Relaxed point defects in AlGaSSe (R3m)

Each is one defect in a periodic cell, named by the atoms that it adds and removes. Nearby atoms may have rearranged, and its site needn't be the most stable one. Unless it was free, the lattice is the bulk crystal's, which may come from another functional.

One interstitial S atom (Al12Ga12S13Se12, charge +2), loosely relaxed in r2SCAN+rVV10:
49
Lattice="-5.4911 9.5109 0 -7.3215 2.1135 -7.9542 -9.1519 1.0568 7.9542" pbc="T T T"
S -10.391 6.707 -6.771
Ga -7.449 2.025 -5.536
Ga -9.272 5.374 -4.661
Ga -10.956 8.287 -4.659
Se -7.283 4.188 -4.393
Se -10.975 10.602 -4.396
Se -11.167 4.125 -4.195
Se -12.987 7.278 -4.163
Se -14.686 10.539 -4.228
Se -8.908 7.524 -3.779
S -7.301 2.133 -1.109
S -3.729 2.078 -1.11
S -12.843 5.27 -1.088
S -5.56 5.258 -1.127
S -16.452 11.637 -1.06
S -9.154 5.283 -0.992
S -14.623 8.472 -1.046
S -10.989 8.453 -1.012
S -7.311 8.464 -1.044
S -16.565 5.345 -0.838
S -20.128 11.527 -0.847
Al -16.498 9.505 -0.17
Al -9.106 3.139 -0.081
Al -12.762 3.185 -0.077
Al -11.026 6.321 -0.064
Al -14.609 6.378 -0.073
Al -7.311 6.362 -0.067
Al -9.139 9.503 -0.071
Al -12.812 9.573 -0.085
Al -5.482 3.189 -0.041
Al -5.547 9.481 -0.015
Ga -9.135 3.122 2.399
Ga -5.639 3.096 2.443
Ga -12.734 3.207 2.385
Ga -11.031 6.315 2.415
Ga -14.577 6.382 2.388
Ga -7.344 6.368 2.419
Ga -16.504 9.498 2.385
Ga -9.145 9.454 2.413
Ga -12.836 9.554 2.394
Se -10.981 2.097 3.62
Se -9.164 5.253 3.575
Se -14.654 8.464 3.606
Se -11.02 8.454 3.584
Se -7.405 2.066 3.744
Se -12.846 5.263 3.679
S -10.787 6.456 6.34
Al -11.138 4.474 7.423
Al -12.683 7.156 7.413

One interstitial S atom (Al12Ga12S13Se12, charge +4), loosely relaxed in r2SCAN+rVV10:
49
Lattice="-5.4911 9.5109 0 -7.3215 2.1135 -7.9542 -9.1519 1.0568 7.9542" pbc="T T T"
Ga -7.429 2.026 -5.638
Se -14.724 10.516 -4.462
Se -7.25 4.149 -4.421
Ga -9.225 5.318 -4.426
Se -11.017 10.766 -4.292
Se -10.997 3.922 -3.972
Se -13.103 7.505 -3.944
Se -8.885 7.54 -3.905
Ga -11.009 8.495 -3.936
Ga -12.95 5.186 -3.706
S -3.626 1.983 -1.505
S -5.574 5.364 -1.507
S -12.859 5.244 -1.142
S -9.147 5.264 -1.099
S -10.996 8.461 -1.14
S -7.291 8.462 -1.103
S -16.393 11.644 -1.054
S -14.597 8.525 -1.044
S -7.156 2.209 -0.904
S -16.562 5.349 -0.904
S -20.101 11.484 -0.902
Al -5.193 3.333 -0.548
Al -10.975 6.327 -0.155
Al -7.26 6.324 -0.244
Al -16.481 9.521 -0.19
Al -9.12 9.558 -0.24
Al -12.755 3.097 -0.085
Al -14.667 6.419 -0.11
Al -9.083 3.182 -0.043
Al -12.779 9.571 -0.049
S -3.606 4.236 0.967
Ga -7.363 6.303 2.246
Ga -11.007 6.343 2.336
Ga -14.587 6.378 2.337
Ga -9.227 9.469 2.253
Ga -16.47 9.551 2.301
Ga -12.76 3.201 2.374
Ga -9.145 3.187 2.421
Ga -12.795 9.5 2.42
Se -9.149 5.311 3.544
Se -10.995 2.106 3.584
Se -12.803 5.306 3.585
Se -10.971 8.442 3.574
Se -14.686 8.45 3.55
Se -7.618 1.935 3.915
S -10.804 6.435 6.434
Al -11.192 4.395 7.369
Al -12.765 7.106 7.392
Al -14.649 10.539 7.849

One interstitial S atom (Al12Ga12S13Se12, charge -2), loosely relaxed in r2SCAN+rVV10:
49
Lattice="-5.4911 9.5109 0 -7.3215 2.1135 -7.9542 -9.1519 1.0568 7.9542" pbc="T T T"
Ga -7.275 2.16 -5.455
Ga -9.02 5.211 -5.52
Ga -10.965 8.622 -5.518
Se -10.985 4.208 -4.322
Se -12.815 7.401 -4.318
Se -9.136 7.41 -4.306
Se -14.638 10.569 -4.33
Se -7.27 4.199 -4.109
Se -10.995 10.646 -4.115
S -3.654 1.964 -1.17
S -5.612 5.345 -1.191
S -18.171 8.532 -1.181
S -7.347 2.098 -1.084
S -16.476 5.282 -1.07
S -20.144 11.632 -1.065
S -9.19 5.282 -0.985
S -14.606 8.444 -0.955
S -11.005 8.42 -0.987
S -7.289 8.464 -0.98
S -16.469 11.664 -0.954
S -12.851 5.265 -0.95
Al -5.412 3.214 -0.1
Al -7.308 6.334 -0.077
Al -16.472 9.514 -0.062
Al -9.144 9.505 -0.07
Al -12.874 3.126 -0.005
Al -16.428 3.204 -0.028
Al -9.096 3.161 -0.023
Al -14.714 6.315 -0.008
Al -11.013 6.324 -0.013
Al -12.791 9.565 -0.021
S -3.672 4.23 0.977
Ga -5.639 3.083 2.422
Ga -7.28 6.336 2.404
Ga -16.491 9.503 2.419
Ga -9.145 9.527 2.411
Ga -9.104 3.142 2.467
Ga -12.877 3.152 2.49
Ga -14.695 6.298 2.49
Ga -10.967 6.347 2.455
Ga -12.811 9.568 2.471
Se -10.988 2.119 3.63
Se -9.12 5.286 3.636
Se -14.639 8.448 3.63
Se -10.973 8.468 3.646
Se -12.788 5.301 3.667
Se -7.4 2.07 3.838
Al -11.065 4.28 7.873
Al -12.807 7.305 7.872

One interstitial S atom (Al12Ga12S13Se12, charge -4), loosely relaxed in r2SCAN+rVV10:
49
Lattice="-5.4911 9.5109 0 -7.3215 2.1135 -7.9542 -9.1519 1.0568 7.9542" pbc="T T T"
Al -7.325 2.123 -7.949
Ga -9.005 5.236 -5.531
Ga -10.939 8.627 -5.53
Ga -7.276 2.162 -5.426
Se -10.979 4.215 -4.356
Se -12.8 7.406 -4.342
Se -9.128 7.419 -4.304
Se -14.641 10.564 -4.306
Se -7.265 4.211 -4.1
Se -10.988 10.648 -4.103
S -7.199 2.18 -1.195
S -5.588 5.385 -1.16
S -3.61 1.96 -1.13
S -11.117 2.26 -1.064
S -14.596 8.272 -1.077
S -18.043 8.605 -1.053
S -16.487 5.236 -1.044
S -20.192 11.648 -1.035
S -9.198 5.2 -0.902
S -12.85 5.262 -0.927
S -11.075 8.442 -0.914
S -7.326 8.44 -0.945
Al -5.392 3.226 -0.132
Al -7.369 6.285 -0.087
Al -9.22 9.467 -0.081
Al -16.087 9.736 -0.051
Al -9.115 2.663 0.023
Al -12.909 3.152 -0.008
Al -14.709 6.272 -0.015
Al -10.968 6.346 -0.048
Al -13.244 9.802 0.023
S -3.661 4.238 0.956
Ga -9.099 3.139 2.44
Ga -5.666 3.076 2.394
Ga -10.973 6.344 2.427
Ga -7.29 6.333 2.398
Ga -16.476 9.512 2.37
Ga -9.153 9.51 2.404
Ga -12.804 9.578 2.44
Ga -12.875 3.152 2.489
Ga -14.694 6.305 2.484
Se -10.994 2.121 3.638
Se -9.131 5.295 3.641
Se -14.635 8.445 3.636
Se -12.791 5.3 3.672
Se -10.969 8.448 3.655
Se -7.395 2.072 3.855
Al -11.014 4.343 7.873
Al -12.725 7.318 7.869

Ga in place of one Al atom (Al11Ga13S12Se12, charge -2), loosely relaxed in r2SCAN+rVV10:
48
Lattice="-5.4911 9.5109 0 -7.3215 2.1135 -7.9542 -9.1519 1.0568 7.9542" pbc="T T T"
Ga -9.157 5.322 -5.561
Ga -10.96 8.471 -5.56
Ga -7.314 2.177 -5.448
Se -10.961 4.217 -4.317
Se -7.328 4.288 -4.276
Se -12.803 7.396 -4.345
Se -9.15 7.378 -4.256
Se -14.666 10.551 -4.267
Se -10.948 10.558 -4.253
S -5.485 5.164 -1.08
S -7.417 8.431 -1.086
S -20.041 11.616 -1.118
S -7.324 2.085 -1.002
S -3.643 2.084 -1.004
S -16.47 5.334 -1.016
S -12.817 5.296 -0.973
S -9.139 5.263 -1.003
S -18.341 8.464 -1.015
S -14.651 8.481 -0.988
S -11.017 8.451 -0.986
S -16.455 11.628 -0.971
Al -12.856 3.148 -0.066
Al -5.465 3.123 -0.06
Al -14.735 6.324 -0.076
Al -7.195 6.378 -0.061
Al -3.773 6.402 -0.07
Al -9.122 9.476 -0.064
Al -9.137 3.184 -0.025
Al -10.959 6.323 -0.042
Al -16.523 9.492 -0.046
Al -12.833 9.503 -0.014
Ga -5.487 8.378 0.447
Ga -12.825 3.164 2.425
Ga -5.481 3.156 2.424
Ga -10.961 6.326 2.445
Ga -7.333 6.337 2.399
Ga -14.646 6.371 2.414
Ga -9.14 9.494 2.423
Ga -9.155 3.185 2.462
Ga -16.502 9.491 2.453
Ga -12.815 9.53 2.466
Se -12.82 5.29 3.639
Se -10.988 2.109 3.653
Se -7.311 2.133 3.674
Se -9.158 5.279 3.698
Se -14.638 8.472 3.675
Se -10.978 8.453 3.651
Al -10.897 4.225 7.851

Ga in place of one Al atom (Al11Ga13S12Se12, charge -1, atomic moments summing to 0.4 μB), relaxed in r2SCAN+rVV10:
48
Lattice="-5.4911 9.5109 0 -7.3215 2.1135 -7.9542 -9.1519 1.0568 7.9542" pbc="T T T"
Ga -9.17 5.296 -5.547
Ga -10.99 8.467 -5.537
Ga -7.32 2.109 -5.354
Se -10.979 4.216 -4.303
Se -7.318 4.266 -4.29
Se -12.812 7.392 -4.318
Se -9.155 7.386 -4.292
Se -14.679 10.54 -4.246
Se -10.941 10.549 -4.239
S -7.392 8.428 -1.092
S -20.066 11.594 -1.109
S -7.324 2.088 -1.012
S -3.648 2.091 -1.016
S -16.473 5.237 -0.951
S -5.487 5.218 -1.048
S -12.817 5.276 -1
S -9.134 5.267 -0.998
S -18.327 8.443 -1.01
S -14.654 8.447 -1.011
S -11.004 8.441 -0.997
S -16.467 11.615 -0.994
Al -5.473 3.136 -0.057
Al -12.84 3.15 -0.062
Al -14.711 6.302 -0.069
Al -7.247 6.375 -0.055
Al -16.498 9.485 -0.052
Al -9.136 9.489 -0.062
Al -9.144 3.167 -0.035
Al -10.975 6.316 -0.044
Al -12.834 9.491 -0.033
Ga -5.487 8.822 0.291
Ga -12.816 3.169 2.431
Ga -5.489 3.158 2.429
Ga -10.964 6.32 2.441
Ga -7.325 6.338 2.42
Ga -14.625 6.361 2.418
Ga -16.484 9.497 2.44
Ga -9.147 9.502 2.429
Ga -9.146 3.174 2.451
Ga -12.818 9.519 2.45
Se -10.981 2.11 3.649
Se -10.98 8.445 3.644
Se -7.313 2.12 3.669
Se -12.809 5.283 3.654
Se -9.149 5.273 3.683
Se -14.638 8.462 3.67
Al -10.916 4.198 7.874
Al -12.868 7.432 7.894

Ga in place of one Se atom (Al12Ga13S12Se11, charge +3), loosely relaxed in r2SCAN+rVV10:
48
Lattice="-5.4911 9.5109 0 -7.3215 2.1135 -7.9542 -9.1519 1.0568 7.9542" pbc="T T T"
Al -12.847 11.608 -7.882
Ga -9.125 5.289 -5.512
Ga -10.953 8.487 -5.526
Ga -7.325 2.106 -5.407
Se -11.017 4.222 -4.277
Se -12.816 7.354 -4.306
Se -9.144 7.403 -4.302
Se -7.337 4.243 -4.222
Se -14.661 10.541 -4.243
Se -10.963 10.543 -4.227
S -7.327 2.119 -1.108
S -3.647 2.099 -1.072
S -9.156 5.311 -1.068
S -5.496 5.301 -1.059
S -16.502 11.627 -1.057
S -16.441 5.233 -1.002
S -12.813 5.29 -1.016
S -14.65 8.434 -1.039
S -18.301 8.455 -1.039
S -10.971 8.452 -1.035
S -7.298 8.467 -1.02
S -20.162 11.687 -1.006
Al -9.156 3.183 -0.206
Al -5.488 3.167 -0.199
Al -12.813 9.527 -0.187
Al -10.971 6.345 -0.053
Al -7.326 6.349 -0.065
Al -16.472 9.514 -0.07
Al -9.139 9.512 -0.06
Al -12.788 3.195 -0.03
Al -14.623 6.345 -0.026
Ga -9.4 3.348 2.284
Ga -5.215 3.307 2.286
Ga -12.779 9.259 2.308
Ga -7.314 6.347 2.431
Ga -16.481 9.502 2.419
Ga -9.117 9.51 2.433
Ga -12.856 3.196 2.489
Ga -14.654 6.268 2.476
Ga -11.01 6.309 2.463
Se -10.917 2.1 3.697
Se -9.114 5.248 3.706
Se -12.809 5.284 3.735
Se -14.614 8.494 3.682
Se -10.981 8.488 3.683
Ga -8.051 1.657 4.593
Al -10.997 4.231 7.88
Al -12.812 7.389 7.873

Ga in place of one Se atom (Al12Ga13S12Se11, charge -1), loosely relaxed in r2SCAN+rVV10:
48
Lattice="-5.4911 9.5109 0 -7.3215 2.1135 -7.9542 -9.1519 1.0568 7.9542" pbc="T T T"
Ga -7.313 2.109 -5.498
Ga -9.135 5.234 -5.489
Ga -11.002 8.486 -5.498
Se -12.786 7.443 -4.253
Se -9.145 7.392 -4.335
Se -14.657 10.565 -4.323
Se -10.936 4.224 -4.241
Se -7.305 4.186 -4.243
Se -10.999 10.587 -4.242
S -3.635 2.095 -1.08
S -9.135 5.323 -1.096
S -5.502 5.316 -1.076
S -14.672 8.441 -1.075
S -10.946 8.451 -1.082
S -16.501 11.599 -1.075
S -16.46 5.268 -1.02
S -12.806 5.287 -0.983
S -18.321 8.444 -0.974
S -7.322 8.459 -0.974
S -20.127 11.639 -1.025
S -7.325 2.114 -0.767
Al -16.459 9.513 -0.052
Al -1.838 3.141 -0.026
Al -12.789 3.156 -0.016
Al -5.368 3.241 -0.006
Al -9.277 3.255 -0.015
Al -7.322 6.324 -0.036
Al -3.694 6.344 -0.03
Al -14.646 6.361 -0.023
Al -10.941 6.36 -0.037
Al -12.806 9.37 -0.005
Al -9.17 9.525 -0.036
Ga -9.334 3.267 2.404
Ga -5.312 3.274 2.422
Ga -12.822 9.302 2.423
Ga -16.446 9.523 2.441
Ga -12.827 3.142 2.469
Ga -14.673 6.324 2.46
Ga -7.339 6.299 2.468
Ga -10.927 6.357 2.46
Ga -9.206 9.531 2.465
Ga -7.324 2.11 2.781
Se -12.786 5.289 3.625
Se -11.021 2.099 3.701
Se -9.152 5.29 3.738
Se -14.676 8.403 3.695
Se -10.965 8.435 3.735
Al -9.132 1.057 7.93

Ga in place of one Se atom (Al12Ga13S12Se11, charge -3), loosely relaxed in r2SCAN+rVV10:
48
Lattice="-5.4911 9.5109 0 -7.3215 2.1135 -7.9542 -9.1519 1.0568 7.9542" pbc="T T T"
Ga -7.325 2.114 -5.547
Ga -9.192 5.261 -5.495
Ga -11.034 8.395 -5.493
Se -10.975 10.582 -4.362
Se -10.978 4.231 -4.299
Se -7.291 4.215 -4.342
Se -12.822 7.42 -4.26
Se -9.141 7.396 -4.312
Se -14.641 10.584 -4.341
S -12.794 5.284 -1.052
S -5.526 5.266 -1.053
S -14.679 8.46 -1.072
S -10.963 8.453 -1.079
S -16.489 11.6 -1.084
S -7.323 2.097 -1.009
S -3.693 2.102 -1.017
S -16.519 5.299 -1.017
S -9.134 5.279 -1.029
S -18.348 8.432 -1.018
S -7.346 8.447 -1.005
S -20.167 11.571 -1.004
Al -12.803 3.155 -0.104
Al -14.646 6.36 -0.097
Al -10.956 6.36 -0.061
Al -16.498 9.505 -0.079
Al -9.164 3.147 0.04
Al -1.894 3.164 -0.009
Al -7.316 6.318 -0.033
Al -3.72 6.268 -0.008
Al -12.812 9.478 0.027
Al -9.187 9.514 -0.03
Al -5.519 3.171 0.111
Ga -12.788 3.161 2.37
Ga -14.638 6.36 2.376
Ga -10.943 6.386 2.406
Ga -16.471 9.514 2.408
Ga -8.856 2.982 2.512
Ga -7.314 6.317 2.458
Ga -9.203 9.527 2.466
Ga -12.79 9.837 2.501
Ga -5.856 2.983 2.608
Se -11.001 2.116 3.579
Se -12.797 5.287 3.566
Se -9.17 5.278 3.593
Se -14.634 8.439 3.566
Se -10.988 8.43 3.662
Ga -7.377 2.058 4.299
Al -14.656 10.569 7.882

Ga in place of one Se atom (Al12Ga13S12Se11, charge +2, atomic moments summing to 0.5 μB), loosely relaxed in r2SCAN+rVV10:
48
Lattice="-5.4911 9.5109 0 -7.3215 2.1135 -7.9542 -9.1519 1.0568 7.9542" pbc="T T T"
Al -12.832 11.61 -7.883
Ga -9.17 5.307 -5.48
Ga -10.967 8.426 -5.486
Ga -7.309 2.108 -5.409
Se -11.061 4.214 -4.305
Se -12.854 7.315 -4.316
Se -9.123 7.413 -4.257
Se -7.327 4.257 -4.242
Se -10.94 10.538 -4.243
Se -14.651 10.556 -4.236
S -7.329 2.109 -1.197
S -9.15 5.311 -1.069
S -3.657 2.109 -1.037
S -12.828 5.281 -1.021
S -5.492 5.286 -1.033
S -18.309 8.444 -1.029
S -14.658 8.438 -1.043
S -10.959 8.448 -1.049
S -7.284 8.47 -1.025
S -16.5 11.619 -1.044
S -16.462 5.267 -0.943
S -20.15 11.63 -0.945
Al -5.535 3.142 -0.184
Al -9.131 3.17 -0.222
Al -12.808 9.536 -0.21
Al -10.98 6.339 -0.067
Al -7.32 6.353 -0.063
Al -16.481 9.506 -0.06
Al -9.128 9.507 -0.061
Al -12.792 3.186 -0.022
Al -1.861 3.186 -0.023
Al -3.656 6.299 -0.026
Al -14.62 6.358 -0.013
Ga -9.151 3.245 2.269
Ga -5.485 3.157 2.327
Ga -12.739 9.51 2.284
Ga -11.005 6.318 2.433
Ga -7.307 6.37 2.43
Ga -16.473 9.505 2.427
Ga -9.109 9.501 2.427
Ga -12.83 3.213 2.473
Ga -14.626 6.313 2.478
Se -10.871 2.133 3.636
Se -9.108 5.236 3.648
Se -10.995 8.504 3.632
Se -14.555 8.55 3.642
Se -12.796 5.296 3.729
Ga -8.174 1.636 4.616

Ga in place of one Se atom (Al12Ga13S12Se11, charge -2, atomic moments summing to 0.6 μB), loosely relaxed in r2SCAN+rVV10:
48
Lattice="-5.4911 9.5109 0 -7.3215 2.1135 -7.9542 -9.1519 1.0568 7.9542" pbc="T T T"
Ga -7.352 2.095 -5.523
Ga -9.184 5.274 -5.515
Ga -11.021 8.39 -5.506
Se -10.982 10.566 -4.354
Se -10.966 4.229 -4.313
Se -7.31 4.21 -4.335
Se -12.821 7.421 -4.27
Se -9.167 7.379 -4.288
Se -14.681 10.556 -4.314
S -7.29 2.131 -1.062
S -3.676 2.107 -1.051
S -5.52 5.287 -1.076
S -14.674 8.464 -1.053
S -16.481 11.604 -1.063
S -16.505 5.294 -1.003
S -12.792 5.292 -1.017
S -9.149 5.275 -0.994
S -18.337 8.44 -1.046
S -7.344 8.448 -1.021
S -10.982 8.459 -1.026
S -20.158 11.583 -0.985
Al -12.802 3.158 -0.079
Al -14.646 6.356 -0.072
Al -16.506 9.504 -0.062
Al -9.132 3.128 -0.008
Al -1.889 3.176 -0.032
Al -7.309 6.329 -0.04
Al -3.707 6.267 -0.023
Al -10.963 6.358 -0.021
Al -12.828 9.543 -0.036
Al -9.166 9.53 -0.044
Al -5.468 3.204 0.06
Ga -12.795 3.168 2.398
Ga -14.636 6.336 2.405
Ga -7.323 6.311 2.449
Ga -10.959 6.363 2.449
Ga -16.51 9.494 2.432
Ga -9.195 9.527 2.444
Ga -12.961 9.846 2.432
Ga -8.885 2.844 2.459
Ga -5.737 3.054 2.563
Se -10.997 2.105 3.6
Se -9.137 5.187 3.588
Se -12.801 5.282 3.621
Se -14.658 8.43 3.591
Se -11.066 8.517 3.606
Ga -7.244 2.09 4.349
Al -14.664 10.562 7.903

Ga in place of one S atom (Al12Ga13S11Se12, charge +1), relaxed in r2SCAN+rVV10:
48
Lattice="-5.4911 9.5109 0 -7.3215 2.1135 -7.9542 -9.1519 1.0568 7.9542" pbc="T T T"
Ga -7.203 2.059 -5.636
Ga -9.153 5.314 -5.548
Ga -10.952 8.421 -5.494
Se -7.252 4.213 -4.439
Se -14.571 10.526 -4.436
Se -12.763 7.343 -4.252
Se -10.974 10.545 -4.264
Se -10.852 4.129 -4.233
Se -9.144 7.358 -4.23
Ga -8.814 2.946 -2.686
S -3.689 2.095 -1.015
S -16.435 5.337 -0.992
S -12.808 5.298 -1.022
S -18.287 8.445 -1.025
S -7.294 8.438 -1.033
S -11.017 8.51 -1.006
S -20.117 11.571 -1.049
S -5.515 5.133 -0.941
S -9.162 5.319 -0.883
S -14.558 8.607 -0.946
S -16.523 11.624 -0.846
Al -9.003 3.092 -0.054
Al -14.584 6.433 -0.069
Al -9.14 9.499 -0.093
Al -5.64 2.925 0.021
Al -12.879 3.196 0.004
Al -7.27 6.332 -0.048
Al -3.666 6.278 -0.041
Al -11.034 6.399 0.002
Al -16.477 9.483 0.019
Al -12.71 9.761 0.055
Ga -7.26 6.188 2.423
Ga -14.47 6.419 2.428
Ga -9.16 9.464 2.389
Ga -9.058 3.092 2.474
Ga -12.818 3.196 2.483
Ga -10.969 6.337 2.478
Ga -16.465 9.459 2.499
Ga -5.495 3.082 2.553
Ga -12.761 9.554 2.56
Se -10.96 2.105 3.636
Se -9.116 5.244 3.639
Se -12.775 5.292 3.737
Se -10.914 8.438 3.717
Se -14.601 8.454 3.728
Se -7.295 2.104 3.847
Al -9.102 1.059 7.811
Al -11.008 4.228 7.881

Ga in place of one S atom (Al12Ga13S11Se12, charge +3), relaxed in r2SCAN+rVV10:
48
Lattice="-5.4911 9.5109 0 -7.3215 2.1135 -7.9542 -9.1519 1.0568 7.9542" pbc="T T T"
Ga -7.331 2.099 -5.718
Ga -9.242 5.331 -5.499
Ga -10.994 8.425 -5.487
Se -7.335 4.176 -4.376
Se -12.82 7.387 -4.277
Se -14.588 10.62 -4.311
Se -11.044 10.622 -4.32
Se -10.995 4.235 -4.234
Se -9.171 7.407 -4.243
Ga -7.338 2.231 -2.583
S -16.497 5.318 -1.065
S -7.369 8.44 -1.084
S -20.114 11.614 -1.078
S -3.693 2.128 -1.018
S -12.822 5.281 -1.025
S -9.138 5.255 -0.992
S -5.502 5.27 -0.973
S -18.3 8.469 -1.007
S -14.616 8.474 -0.97
S -11.016 8.488 -0.999
S -16.452 11.621 -0.994
Al -12.826 3.174 -0.056
Al -14.659 6.312 -0.058
Al -9.193 3.182 0.044
Al -11 6.329 -0.046
Al -7.33 6.369 -0.037
Al -16.475 9.513 -0.006
Al -9.15 9.518 -0.043
Al -5.413 3.215 0.066
Al -12.814 9.385 0.12
Ga -14.571 6.347 2.449
Ga -10.974 6.344 2.443
Ga -12.783 3.237 2.453
Ga -7.312 6.313 2.467
Ga -16.492 9.495 2.476
Ga -9.184 9.566 2.459
Ga -9.118 3.134 2.57
Ga -5.56 3.117 2.581
Ga -12.807 9.547 2.625
Se -11.007 2.109 3.678
Se -12.791 5.308 3.704
Se -9.143 5.292 3.67
Se -14.658 8.425 3.694
Se -10.945 8.441 3.692
Se -7.338 2.108 3.829
Al -14.657 10.563 7.728
Al -10.989 4.247 7.899
Al -12.791 7.428 7.907

Ga in place of one S atom (Al12Ga13S11Se12, charge -1), relaxed in r2SCAN+rVV10:
48
Lattice="-5.4911 9.5109 0 -7.3215 2.1135 -7.9542 -9.1519 1.0568 7.9542" pbc="T T T"
Ga -9.146 5.274 -5.463
Ga -10.983 8.489 -5.47
Ga -7.329 2.112 -5.445
Se -10.998 4.23 -4.282
Se -12.808 7.385 -4.303
Se -9.118 7.425 -4.308
Se -14.676 10.552 -4.287
Se -7.328 4.211 -4.197
Se -10.995 10.579 -4.196
S -3.495 2.106 -1.072
S -9.2 5.396 -1.088
S -5.411 5.435 -1.051
S -14.73 8.312 -1.051
S -10.916 8.364 -1.089
S -16.648 11.628 -1.057
S -16.455 5.242 -0.979
S -7.328 8.457 -0.962
S -20.171 11.681 -0.984
Ga -7.319 2.116 -0.857
S -12.816 5.287 -0.939
S -18.307 8.457 -0.944
Al -9.31 3.254 -0.218
Al -5.32 3.264 -0.21
Al -12.816 9.337 -0.196
Al -7.327 6.312 -0.063
Al -16.443 9.534 -0.066
Al -9.188 9.529 -0.062
Al -12.865 3.179 0.021
Al -18.253 6.325 0.003
Al -14.667 6.3 0.024
Al -10.961 6.36 -0.012
Al -5.517 9.507 0.019
Al -20.117 9.585 0.001
Ga -9.226 3.216 2.291
Ga -5.396 3.217 2.298
Ga -12.797 9.415 2.307
Ga -7.329 6.313 2.436
Ga -16.434 9.532 2.417
Ga -9.188 9.521 2.439
Ga -12.825 3.17 2.51
Ga -14.656 6.331 2.509
Ga -10.96 6.35 2.471
Se -7.311 2.118 3.386
Se -10.953 2.117 3.658
Se -12.793 5.299 3.703
Se -9.139 5.255 3.669
Se -14.622 8.473 3.658
Se -10.993 8.459 3.685

Ga in place of one S atom (Al12Ga13S11Se12, charge -3), loosely relaxed in r2SCAN+rVV10:
48
Lattice="-5.4911 9.5109 0 -7.3215 2.1135 -7.9542 -9.1519 1.0568 7.9542" pbc="T T T"
Ga -7.316 2.109 -5.471
Ga -9.154 5.295 -5.501
Ga -10.991 8.421 -5.49
Se -10.98 4.23 -4.302
Se -7.302 4.242 -4.282
Se -12.82 7.394 -4.266
Se -9.142 7.398 -4.267
Se -10.964 10.547 -4.271
Se -14.66 10.572 -4.292
Ga -7.363 2.093 -1.865
S -3.61 2.115 -0.979
S -12.803 5.295 -0.953
S -5.479 5.324 -0.989
S -14.684 8.423 -0.97
S -10.967 8.407 -0.971
S -18.315 8.457 -0.968
S -7.319 8.464 -0.958
S -16.445 5.274 -0.937
S -9.176 5.319 -0.946
S -20.141 11.642 -0.942
S -16.524 11.637 -0.932
Al -8.872 3.032 -0.156
Al -5.803 3.001 -0.189
Al -12.806 9.817 -0.174
Al -9.195 9.535 -0.057
Al -12.801 3.182 0.01
Al -1.844 3.159 -0.019
Al -7.319 6.309 -0.047
Al -3.695 6.322 -0.014
Al -14.617 6.384 0.008
Al -10.955 6.361 0.014
Al -16.457 9.528 -0.035
Al -5.503 9.505 0.003
Ga -9.146 3.179 2.34
Ga -5.484 3.189 2.318
Ga -12.814 9.482 2.334
Ga -7.32 6.33 2.439
Ga -9.183 9.518 2.426
Ga -12.803 3.192 2.484
Ga -10.965 6.346 2.493
Ga -14.608 6.381 2.481
Ga -16.466 9.516 2.452
Se -7.308 2.108 3.608
Se -10.969 2.119 3.671
Se -12.798 5.298 3.732
Se -9.129 5.274 3.689
Se -14.643 8.48 3.705
Se -10.979 8.464 3.692

Ga in place of one S atom (Al12Ga13S11Se12, charge +2, atomic moments summing to 0.5 μB), relaxed in r2SCAN+rVV10:
48
Lattice="-5.4911 9.5109 0 -7.3215 2.1135 -7.9542 -9.1519 1.0568 7.9542" pbc="T T T"
Ga -7.318 2.107 -5.741
Ga -9.242 5.322 -5.525
Ga -11.011 8.396 -5.507
Se -7.314 4.206 -4.442
Se -14.608 10.606 -4.393
Se -11.026 10.602 -4.368
Se -9.182 7.395 -4.252
Se -10.968 4.217 -4.227
Se -12.828 7.407 -4.238
Ga -7.376 2.209 -2.631
S -16.483 5.34 -1.051
S -7.358 8.431 -1.07
S -20.104 11.588 -1.067
S -3.743 2.131 -0.998
S -9.136 5.216 -0.971
S -5.528 5.182 -0.965
S -12.813 5.287 -1.032
S -18.294 8.466 -1.009
S -11.028 8.506 -0.979
S -14.581 8.552 -0.954
S -16.405 11.637 -0.961
Al -12.805 3.173 -0.065
Al -7.321 6.331 -0.055
Al -14.626 6.378 -0.078
Al -9.158 9.523 -0.063
Al -10.996 6.342 -0.041
Al -16.467 9.522 -0.003
Al -9.102 3.142 0.108
Al -5.583 3.082 0.107
Al -12.781 9.593 0.129
Ga -12.774 3.237 2.434
Ga -7.31 6.29 2.437
Ga -14.555 6.389 2.417
Ga -10.965 6.351 2.447
Ga -9.206 9.566 2.428
Ga -16.496 9.495 2.484
Ga -9.118 3.138 2.621
Ga -5.545 3.132 2.617
Ga -12.817 9.542 2.633
Se -11.025 2.105 3.7
Se -12.795 5.312 3.686
Se -9.138 5.309 3.693
Se -14.669 8.431 3.725
Se -10.941 8.444 3.704
Se -7.332 2.105 3.876
Al -14.639 10.57 7.717
Al -11.021 4.24 7.887
Al -12.825 7.369 7.895

Ga in place of one S atom (Al12Ga13S11Se12, charge -2, atomic moments summing to 0.4 μB), loosely relaxed in r2SCAN+rVV10:
48
Lattice="-5.4911 9.5109 0 -7.3215 2.1135 -7.9542 -9.1519 1.0568 7.9542" pbc="T T T"
Al -12.831 11.62 -7.914
Ga -9.144 5.281 -5.468
Ga -10.973 8.462 -5.464
Ga -7.326 2.118 -5.422
Se -11.003 4.237 -4.301
Se -12.81 7.378 -4.302
Se -9.119 7.408 -4.275
Se -7.316 4.235 -4.204
Se -14.663 10.556 -4.249
Se -10.984 10.563 -4.202
Ga -7.347 2.106 -1.457
S -3.529 2.1 -1.024
S -9.189 5.381 -1.011
S -5.441 5.398 -1.01
S -14.723 8.346 -1.013
S -10.924 8.374 -1.028
S -18.318 8.454 -0.952
S -7.311 8.469 -0.955
S -16.62 11.628 -0.998
S -20.163 11.666 -0.95
S -16.448 5.25 -0.941
S -12.814 5.29 -0.94
Al -5.529 3.14 -0.246
Al -9.129 3.158 -0.239
Al -12.812 9.546 -0.231
Al -16.457 9.526 -0.052
Al -12.848 3.185 0.032
Al -18.277 6.329 0.005
Al -14.643 6.333 0.034
Al -7.321 6.328 -0.043
Al -10.967 6.359 0.015
Al -20.138 9.547 0.009
Al -9.179 9.525 -0.048
Ga -9.173 3.192 2.278
Ga -5.451 3.195 2.275
Ga -12.806 9.452 2.288
Ga -7.324 6.333 2.448
Ga -16.457 9.528 2.431
Ga -9.165 9.516 2.445
Ga -12.82 3.174 2.514
Ga -10.973 6.345 2.489
Ga -14.636 6.352 2.514
Se -7.311 2.109 3.474
Se -10.941 2.127 3.651
Se -12.796 5.291 3.734
Se -9.137 5.254 3.662
Se -14.629 8.491 3.665
Se -10.99 8.469 3.674
